Relaxed structures: amorphous Al77La18Zr5 oxide

A learned potential made each cell by melting and quenching, and DFT then relaxed it at 0 K.

A cell of the glass, with its volume free (Al31La7O61Zr2), relaxed in r2SCAN+rVV10:
101
Lattice="10.732 0 0 0 10.732 0 0 0 10.732" pbc="T T T"
O 3.132 7.384 0.153
O 9.436 6.39 0.322
O 10.061 3.917 0.444
Al 4.744 6.659 0.4
O 0.989 0.433 0.472
O 7.028 4.742 0.508
O 6.068 1.983 0.633
O 8.75 0.66 0.812
Al 8.651 4.679 1.194
Al 5.324 3.649 1.288
Al 6.921 8.82 1.333
O 4.514 5.283 1.433
O 5.594 7.703 1.53
Al 7.345 1.278 1.672
O 1.423 5.883 1.726
Al 2.163 7.599 1.734
Al 0.955 9.94 1.725
O 2.626 9.37 1.782
O 6.352 10.401 1.806
La 10.542 2.102 1.85
O 3.903 2.557 1.913
Al 9.59 7.26 1.89
O 0.397 8.229 1.864
O 8.233 2.999 1.96
O 8.335 8.375 2.157
La 4.219 0.202 2.389
O 9.224 5.648 2.697
O 0.321 0.118 3.039
O 5.946 3.855 3.031
O 1.5 3.408 3.305
Al 3.246 3.103 3.415
Al 1.916 5.433 3.393
O 2.774 7.118 3.382
O 7.347 1.275 3.518
La 5.436 6.169 3.504
Zr 7.671 3.332 3.948
O 9.67 3.083 4.095
O 3.437 4.704 4.233
Al 9.404 5.791 4.55
O 3.631 1.872 4.595
O 0.547 5.384 4.591
O 7.512 5.477 4.629
O 2.719 9.857 4.591
Al 6.992 0.075 4.718
O 5.242 10.577 4.714
Al 0.423 3.585 4.762
O 9.518 7.537 4.775
Al 2.989 8.12 4.861
La 0.26 9.49 4.91
O 7.127 9.074 5.186
O 4.641 7.785 5.285
Al 3.596 0.337 5.544
O 10.541 0.751 5.939
O 6.866 3.346 5.938
O 1.644 7.719 5.868
Al 8.414 8.187 5.968
Al 5.488 9.131 6.03
O 7.701 0.7 6.193
O 9.266 4.833 6.206
O 1.02 3.256 6.357
La 4.454 3.452 6.379
Al 7.374 5.279 6.493
O 5.594 5.574 6.809
O 9.417 9.281 6.932
O 4.381 10.203 6.935
O 2.63 1.049 6.957
Al 0.96 1.597 6.954
O 7.977 6.911 7.044
Al 7.311 2.122 7.148
La 1.496 5.77 7.082
Al 9.291 0.392 7.271
O 8.965 2.336 7.683
O 6.025 8.492 7.713
Al 9.309 4.037 7.802
Al 5.143 6.909 7.881
O 3.137 4.277 7.955
O 3.446 7.218 8.043
O 5.875 2.16 8.094
O 7.648 4.616 8.338
Al 3.579 0.16 8.386
O 0.192 0.847 8.384
O 10.48 5.004 8.635
O 7.984 0.033 8.673
La 9.303 7.401 8.943
Al 6.513 9.715 8.898
O 2.338 9.722 9.091
O 1.001 7.051 9.257
Al 2.518 7.947 9.303
O 3.518 1.703 9.372
Al 3.269 3.446 9.482
O 5.159 10.647 9.462
Al 6.421 4.774 9.616
O 5.589 6.367 9.556
Al 0.812 10.526 9.604
Al 5.32 1.743 9.742
O 10.176 9.426 9.875
O 4.985 3.706 10.014
Al 8.713 10.302 10.236
O 7.413 8.985 10.308
O 1.994 3.891 10.495
Zr 0.659 5.263 10.59

A cell of the glass, with its volume free (Al31La7O61Zr2), relaxed in r2SCAN+rVV10:
101
Lattice="10.8713 0 0 0 10.8713 0 0 0 10.8713" pbc="T T T"
Zr 10.621 7.256 0.12
O 2.41 7.346 0.248
O 4.233 4.084 0.433
O 0.45 9.088 0.557
O 5.291 0.524 0.943
O 10.406 1.3 0.888
Al 6.174 2.22 1.038
O 1.604 3.706 1.004
O 5.52 6.509 0.983
La 8.673 10.187 1.073
Al 9.143 2.508 1.162
O 6.729 4.006 1.203
Al 0.187 4.658 1.314
Al 3.782 7.022 1.28
O 7.77 1.616 1.677
O 0.28 6.312 1.992
La 1.279 10.756 2.061
O 9.814 3.697 2.259
Al 6.109 7.551 2.262
O 4.513 8.278 2.38
O 7.478 8.604 2.418
O 2.993 1.278 2.498
O 3.057 5.976 2.507
Al 4.611 0.676 2.641
O 5.415 2.291 2.746
La 3.258 3.567 2.873
O 10.017 10.373 2.89
Al 1.632 6.872 2.996
O 2.038 8.568 3.224
La 7.125 3.829 3.503
O 6.661 6.687 3.81
Al 3.67 8.817 3.939
O 0.997 2.965 3.972
O 4.577 10.385 3.995
Al 10.2 3.414 4.06
Al 7.799 8.106 4.098
O 1.102 6.042 4.464
O 9.402 4.874 4.612
O 9.43 7.798 4.595
O 5.153 4.543 4.715
O 9.086 2.253 4.831
La 9.601 10.521 4.946
Al 10.237 6.34 4.965
O 4.356 7.514 5.021
O 7.384 9.485 5.075
Al 5.564 6.217 5.19
O 3.427 2.561 5.325
Al 1.693 2.42 5.524
O 6.46 2.234 5.571
O 1.047 0.801 5.791
O 2.664 9.195 5.831
Al 4.956 3.191 5.925
Al 1.546 5.487 6.073
Al 8.067 2.17 6.324
La 5.714 10.448 6.262
O 1.109 3.842 6.481
O 6.505 6.004 6.602
Al 3.539 7.877 6.628
O 0.104 6.453 6.651
Al 1.5 10.219 6.661
O 3.049 6.013 6.755
O 8.371 0.517 6.929
O 10.708 9.52 6.957
O 5.028 8.561 7.364
O 5.032 3.241 7.641
O 8.356 3.17 7.727
Al 10.084 7.601 7.771
Al 9.356 10.317 7.932
O 8.673 8.731 8.083
Al 7.227 6.01 8.164
O 8.994 6.193 8.186
O 2.084 10.515 8.269
O 2.955 7.746 8.406
La 10.541 4.352 8.462
Al 3.052 5.952 8.581
O 5.036 0.406 8.668
Al 4.878 2.128 8.918
Al 4.873 7.806 9.009
O 0.678 2.053 9.091
O 6.585 7.372 9.109
O 0.376 7.739 9.117
O 1.99 4.785 9.237
Al 2.106 1.034 9.339
Al 7.574 3.221 9.31
O 6.922 4.822 9.481
O 4.539 6.042 9.461
O 9.611 10.844 9.527
O 3.265 2.306 9.611
Al 7.767 8.483 9.566
Zr 2.099 8.986 9.949
Al 10.258 1.457 10.028
O 6.264 2.297 10.055
O 9.047 2.803 10.249
O 4.328 9.022 10.206
O 6.991 9.893 10.197
Al 5.345 10.477 10.255
Al 2.71 3.769 10.495
O 2.219 0.002 10.748
O 10.406 5.199 10.662
Al 5.673 5.046 10.814
O 8.796 7.951 10.868

A cell of the glass, with its volume free (Al31La7O61Zr2), relaxed in r2SCAN+rVV10:
101
Lattice="10.7391 0 0 0 10.7391 0 0 0 10.7391" pbc="T T T"
Zr 6.83 10.351 0.081
O 5.656 1.34 0.228
O 5.614 8.535 0.21
O 7.236 6.292 0.273
O 8.702 0.41 0.457
O 9.849 5.033 0.808
O 2.044 4.331 0.932
O 3.241 6.788 0.867
Al 10.701 7.963 1.021
Al 6.781 7.701 1.279
O 2.756 9.959 1.348
O 4.283 2.952 1.644
O 7.502 9.283 1.625
O 7.213 3.038 1.738
Al 5.751 1.964 2.119
Al 9.102 10.435 2.133
Al 2.669 3.408 2.268
O 0.655 6.967 2.295
O 9.806 8.814 2.262
Al 1.907 0.116 2.516
O 0.122 0.263 2.552
O 1.939 1.909 2.739
O 5.434 0.304 2.781
O 9.952 2.886 2.758
O 6.275 6.992 2.758
O 8.23 0.854 3.197
Al 8.201 2.667 3.223
La 2.867 7.161 3.234
Al 0.283 1.745 3.48
O 2.314 4.537 3.534
La 10.431 5.1 3.562
Al 10.383 8.185 3.828
O 6.342 2.397 3.877
La 6.219 4.796 3.977
O 2.579 10.3 4.043
Al 4.335 10.27 3.974
Al 6.328 8.098 4.146
O 8.336 4.193 4.171
O 9.138 7.009 4.219
O 4.636 8.556 4.201
Al 6.723 0.619 4.345
O 7.205 9.546 4.551
O 4.12 5.617 4.831
O 1.091 7.656 4.798
O 9.973 9.582 4.863
O 0.458 1.626 5.219
O 5.108 0.454 5.279
Al 2.812 4.414 5.28
O 6.69 6.806 5.355
O 0.995 4.43 5.716
O 7.793 0.876 5.828
O 3.34 2.813 5.823
Al 8.404 6.984 5.803
Al 8.544 9.954 5.796
La 1.143 9.959 6.115
Al 4.163 1.367 6.388
Al 0.542 2.882 6.426
O 9.397 5.843 6.64
O 8.208 8.475 6.769
La 4.768 6.661 6.86
O 6.965 4.103 6.955
O 2.896 8.07 7.036
O 9.617 2.987 7.089
O 3.104 5.012 7.134
O 3.184 0.134 7.162
Al 8.644 1.482 7.22
La 1.022 6.419 7.323
Al 8.632 4.495 7.409
O 9.571 10.736 7.388
O 5.431 8.971 7.719
O 4.769 2.32 7.817
O 1.639 2.64 7.845
Al 3.279 3.42 7.848
O 0.175 8.464 7.828
Al 3.752 9.384 7.851
Al 7.038 8.434 8.087
Al 6.327 3.049 8.201
O 6.809 6.722 8.355
O 7.588 1.862 8.576
O 8.877 4.832 9.128
O 0.852 0.179 9.169
Zr 10.03 9.497 9.17
O 7.801 9.462 9.277
Al 1.32 1.835 9.386
O 3.536 3.739 9.64
O 1.392 5.588 9.585
O 4.454 6.311 9.557
O 3.302 9.162 9.556
O 6.232 3.995 9.676
Al 6.178 5.735 9.661
O 0.18 2.844 10.213
O 2.772 1.287 10.3
Al 2.996 5.361 10.418
Al 8.906 6.015 10.414
O 9.606 7.59 10.384
Al 2.134 10.211 10.44
Al 4.066 7.871 10.499
Al 4.171 2.352 10.624
La 8.531 2.822 10.636
Al 0.569 4.475 10.721
O 0.71 9.144 10.733

A cell of the glass, with its volume free (Al30La8O61Zr2), relaxed in r2SCAN+rVV10:
101
Lattice="10.7638 0 0 0 10.7638 0 0 0 10.7638" pbc="T T T"
Al 5.749 3.504 0.009
Al 4.122 0.831 0.059
O 7.289 0.903 0.718
Al 1.903 2.967 0.686
La 5.538 7.092 0.654
Zr 8.054 9.791 0.729
O 0.351 2.099 0.793
O 1.166 8.777 1.269
Al 2.542 7.737 1.573
O 4.815 0.55 1.674
O 6.128 3.206 1.675
La 8.488 4.411 1.658
O 0.112 4.862 1.704
O 3.999 8.632 1.823
O 8.951 8.157 1.873
O 9.825 10.554 1.888
Al 6.291 1.522 2.045
O 2.364 3.564 2.24
Al 10.5 1.375 2.255
Al 10.527 8.968 2.305
O 6.714 9.28 2.254
Al 5.014 9.764 2.586
O 9.129 2.384 2.686
O 2.294 6.593 2.864
Al 1.346 4.99 3.02
O 6.095 6.806 2.979
Al 7.618 7.854 3.145
O 1.012 1.3 3.513
O 8.257 6.139 3.608
Al 2.388 2.451 3.665
O 6.725 1.465 3.768
O 0.35 8.776 3.95
O 7.006 3.858 3.984
O 0.266 6.032 4.026
O 3.995 2.088 4.137
Al 8.254 2.573 4.181
Al 6.447 5.556 4.198
Al 1.452 7.372 4.329
O 4.843 9.997 4.271
Al 5.433 2.996 4.424
O 4.781 4.729 4.506
O 1.733 3.855 4.577
Al 9.515 5.727 4.723
O 7.832 8.714 4.68
O 9.337 3.984 4.923
O 2.466 8.679 5.411
Al 3.611 10.039 5.483
O 8.833 1.599 5.574
O 2.241 6.245 5.556
La 0.415 10.727 5.648
Al 3.603 5.142 5.698
La 6.884 10.725 5.7
O 6.831 5.675 5.971
O 2.563 0.578 6.069
O 9.539 6.893 6.064
O 5.881 2.748 6.219
Al 1.398 3.728 6.3
Al 8.298 8.127 6.263
Al 9.632 3.08 6.39
O 0.436 2.256 6.728
Al 6.894 4.075 6.828
O 4.304 6.332 6.842
Al 2.697 7.501 6.767
O 4.789 10.242 6.789
O 3.038 3.893 6.948
O 9.022 9.618 6.928
O 0.101 4.637 7.045
O 6.766 8.144 7.167
Al 10.453 6.276 7.471
Al 6.013 6.531 7.473
La 4.173 1.582 7.632
O 8.429 3.546 7.59
O 1.158 7.204 7.768
O 3.349 8.442 8.084
O 6.406 0.493 8.302
O 6.44 4.949 8.301
O 0.335 10.573 8.417
O 8.979 6.264 8.473
Zr 5.303 9.218 8.611
Al 9.401 10.101 8.566
La 3.396 5.585 9.112
O 5.354 7.178 9.058
Al 8.141 4.691 9.164
La 10.73 2.135 9.282
O 8.792 0.778 9.393
La 1.61 8.854 9.595
Al 7.111 1.435 9.686
O 3.929 10.309 9.686
O 9.204 8.884 9.852
O 5.245 1.98 10.017
Al 9.13 7.114 10.036
O 7.366 3.259 10.051
O 9.698 4.212 10.068
O 1.642 4.194 10.181
O 0.064 6.792 10.319
O 6.537 9.15 10.326
O 2.697 1.753 10.517
O 4.789 4.9 10.704
O 7.857 6.059 10.742
Al 0.278 5.145 10.752
O 2.952 7.085 10.76

A cell of the glass, with its volume free (Al31La7O61Zr2), relaxed in r2SCAN+rVV10:
101
Lattice="10.5535 0 0 0 10.5535 0 0 0 10.5535" pbc="T T T"
O 6.207 3.91 0.017
O 3.202 7.763 0.039
La 8.119 2.471 0.188
Al 4.606 3.348 0.3
Al 3.747 6.125 0.279
O 0.211 6.499 0.413
O 9.951 1.011 0.684
La 6.99 6.12 0.662
O 10.421 8.859 0.702
O 3.265 4.461 0.784
O 2.612 10.056 0.769
Al 1.055 0.437 1.058
O 0.44 3.919 1.186
O 5.012 9.829 1.238
O 2.217 1.835 1.398
O 4.827 2.056 1.474
Al 3.719 0.638 1.604
O 4.677 6.557 1.737
Al 3.779 8.378 1.718
Al 2.104 3.524 1.78
Al 0.525 7.528 1.979
O 7.307 8.008 2
O 8.387 4.905 2.23
La 8.747 9.899 2.251
O 7.579 1.783 2.52
Al 10.062 4.627 2.544
O 2.143 8.066 2.46
Al 5.963 2.415 2.744
O 0.549 0.115 2.818
O 5.939 4.149 2.924
O 0.651 5.887 2.975
O 3.619 0.373 3.322
O 9.994 8.103 3.345
O 2.712 4.026 3.416
Al 6.301 7.988 3.402
O 4.599 8.474 3.415
O 10.408 3.402 3.735
Al 7.496 4.885 3.842
Zr 4.558 5.499 3.906
O 6.439 6.382 4.09
Al 4.965 10.165 4.17
O 5.759 1.437 4.267
Zr 0.039 1.466 4.311
Al 1.626 5.215 4.283
O 8.814 0.381 4.445
O 6.663 9.442 4.4
La 1.932 9.241 4.503
Al 7.563 1.683 4.559
O 7.912 3.397 4.773
O 8.972 5.656 4.757
O 2.922 6.286 4.828
Al 9.641 7.298 4.867
O 1.737 1.081 5.069
La 3.552 2.282 5.378
O 5.049 4.333 5.382
Al 9.671 4.079 5.526
O 4.026 9.938 5.664
O 0.814 4.738 5.751
O 0.554 7.522 5.875
Al 7.665 9.797 5.857
O 8.758 8.424 6.014
O 10.013 2.318 6.095
O 7.609 1.067 6.377
O 0.481 9.989 6.712
Al 4.602 9.221 7.131
O 4.915 1.67 7.216
O 3.3 4.122 7.249
O 8.795 4.132 7.165
La 2.081 6.21 7.248
Al 10.208 8.475 7.213
O 6.344 9.707 7.188
O 4.53 7.495 7.306
Al 8.763 2.278 7.361
La 5.645 4.082 7.693
Al 6.42 0.885 7.812
O 2.202 1.678 7.843
Al 0.751 0.658 7.91
O 9.939 6.668 8.247
Al 8.691 5.46 8.277
O 7.027 6.025 8.32
O 7.291 2.348 8.44
O 3.507 9.871 8.433
O 9.697 1.287 8.53
Al 2.435 3.301 8.497
Al 3.916 1.06 8.599
Al 5.606 7.063 8.607
O 1.387 8.028 8.743
O 9.449 9.015 8.788
O 1.301 4.456 9.071
O 5.526 0.541 9.375
O 4.645 5.754 9.382
O 3.786 2.636 9.487
O 1.02 10.52 9.568
Al 10.442 7.786 9.707
Al 2.387 9.171 9.697
Al 9.596 10.447 9.82
O 8.988 4.676 9.876
O 6.151 8.124 9.852
Al 0.145 4.885 10.28
Al 6.155 9.786 10.417
O 7.83 10.438 10.515

A cell of the glass, with its volume free (Al31La7O61Zr2), relaxed in r2SCAN+rVV10:
101
Lattice="10.7436 0 0 0 10.7436 0 0 0 10.7436" pbc="T T T"
O 1.153 7.187 0.001
La 0.193 9.443 0.035
Al 5.36 8.349 0.172
O 6.195 4.886 0.296
O 8.61 5.899 0.328
O 8.943 0.036 0.502
Al 8.41 7.614 0.452
O 5.118 10.067 0.512
Al 4.539 5.381 0.616
Zr 6.293 2.961 1.043
O 6.972 8.429 0.963
O 0.775 3.57 1.238
O 4.682 7.054 1.222
Zr 7.172 10.535 1.349
La 10.736 5.683 1.361
O 4.333 4.007 1.741
O 9.634 8.06 1.671
O 1.381 9.947 2.043
O 7.65 1.766 2.172
O 4.979 1.514 2.458
Al 1.097 0.678 2.829
Al 3.787 2.758 2.79
O 10.347 1.657 2.937
O 2.194 2.072 2.861
Al 8.711 2.863 3.012
Al 0.69 3.266 3.037
Al 4.811 7.392 2.958
O 7.189 4.009 3.069
O 4.355 9.084 3.199
O 9.837 4.21 3.305
O 6.714 10.293 3.349
Al 9.734 7.949 3.421
Al 5.001 10.681 3.372
O 1.642 4.707 3.508
O 3.355 6.704 3.572
O 0.502 7.074 3.716
O 6.023 6.65 3.929
Al 7.379 5.542 4.014
O 8.528 6.867 3.994
La 2.174 8.8 4.061
Al 3.237 5.115 4.189
O 9.634 9.442 4.339
O 4.071 3.557 4.38
O 1.13 0.312 4.56
Al 10.315 1.306 4.831
O 8.728 2.311 4.8
Al 0.812 5.698 4.792
O 4.482 0.596 4.931
La 6.338 2.3 4.917
O 0.457 2.873 5.042
La 7.264 8.716 5.228
Al 9.555 3.77 5.614
O 7.618 4.691 5.666
O 2.396 5.501 5.729
La 2.55 2.055 5.927
O 10.366 5.319 5.982
Al 10.266 9.598 6.011
O 1.027 8.647 6.092
O 6.708 0.168 6.203
O 10.099 0.575 6.443
O 5.058 8.741 6.415
Al 4.885 10.471 6.644
O 9.013 8.807 6.879
O 3.198 0.059 7.004
O 5.05 5.957 6.954
O 5.861 2.371 7.212
Al 7.014 5.409 7.228
Al 3.383 5.482 7.193
O 7.172 7.21 7.34
O 9.817 3.341 7.354
O 3.506 3.799 7.736
Al 5.427 7.569 7.656
Al 1.226 7.97 7.677
Al 6.856 0.953 7.777
O 1.314 1.607 7.89
Al 10.291 5.106 7.867
Al 10.171 1.678 7.963
O 10.601 6.946 7.992
O 2.538 6.805 8.084
Al 8.877 7.542 8.118
Al 2.2 0.13 8.405
O 5.474 0.074 8.441
O 8.597 5.538 8.398
O 8.39 1.235 8.488
Al 5.08 3.36 8.47
O 6.434 4.474 8.609
O 1.249 9.431 8.65
O 0.791 4.792 9.125
O 5.193 7.769 9.33
Al 1.911 6.111 9.619
O 8.933 8.303 9.698
O 10.456 1.651 9.785
O 3.003 0.594 9.88
Al 7.688 4.832 9.945
Al 4.827 0.641 10.028
O 4.765 2.54 10.023
La 1.901 2.876 10.059
Al 8.709 1.55 10.239
O 3.201 5.165 10.29
O 8.127 3.23 10.646
O 6.654 1.169 10.665
